Tetragonal Zr4AgAl3 from first principles

Zr4AgAl3 was derived from Sc4AgAl3 (I4/mmm; itself a constructed crystal) by replacing Sc by Zr.

How was it computed?
The geometry is from r2SCAN (our DFT code, 500 eV cutoff) under symmetry constraints. Values from the hybrid HSE06 (our DFT code) and PBEsol (our DFT code) follow a separate relaxation.

Computing times, on virtual CPUs of a shared Intel Xeon server
Method | k-points | One run
r2SCAN (our DFT code) | 8×8×8 | 93 s on 1 CPU
PBEsol (our DFT code) | 8×8×8 | 78 s on 1 CPU
r2SCAN+D3(BJ)-ATM (our DFT code) | 8×8×8 | 42 s on 1 CPU
r2SCAN-L (VASP) | 8×8×8 | not given
HISS (our DFT code) | 7×7×7 | 66 s on 6 CPUs
HSE06 (our DFT code) | 7×7×7 | 57 s on 6 CPUs
One run is the wall time to compute the 8-atom cell from scratch, at fixed geometry with those k-points, plus any analysis of its bands, orbitals and charges, which differs between methods.

The cell's proportions changed by 38% as it relaxed. The resistivity is only the part that phonons cause in a perfect, ordered crystal, by the Boltzmann equation with harmonic phonons and no thermal expansion. In tests, half of 74 compounds measured 1.1 to 2 times r2SCAN's value, or 1.2 to 2.1 times PBEsol's, in part from their defects. A quarter measured more, carbides often several times as much, and a few about a third less than was computed. The mean over directions is the inverse of the mean conductivity, and is near a polycrystal's value. HSE06 tends to make a metal's bands too wide and its moments too large, so a GGA is often nearer to measurement.

Where are the atoms?
The crystal is tetragonal (I4/mmm). Its primitive cell in fractional coordinates:
a, b, c = 4.294, 4.294, 8.918 Å; α, β, γ = 103.93°, 76.07°, 90°
Al 0.5 0.5 0
Al 0.2496 0.7504 0.5008
Al 0.7504 0.2496 0.4992
Zr 0.6273 0.8727 0.7453
Zr 0.3727 0.1273 0.2547
Zr 0.1273 0.3727 0.7453
Zr 0.8727 0.6273 0.2547
Ag 0 0 0

What does the calculation predict?
Property | r2SCAN | HSE06 | PBEsol
Formation energy (eV/atom) | −0.374 | −0.365 | −0.374
Volume per atom (Å³) | 19.32 | 19.32 | 18.79
Resistivity from phonons at 300 K (mean over directions), in μΩ cm | 47.2 | n/a | 32.5
Bulk modulus (GPa) | n/a | 107 | 112

It has no band gap in r2SCAN, and the states at the Fermi level are mainly Zr d. It has none in HISS or HSE06 either.

What is known of its stability?
At 0 K, r2SCAN finds no imaginary vibration in a supercell of 216 atoms.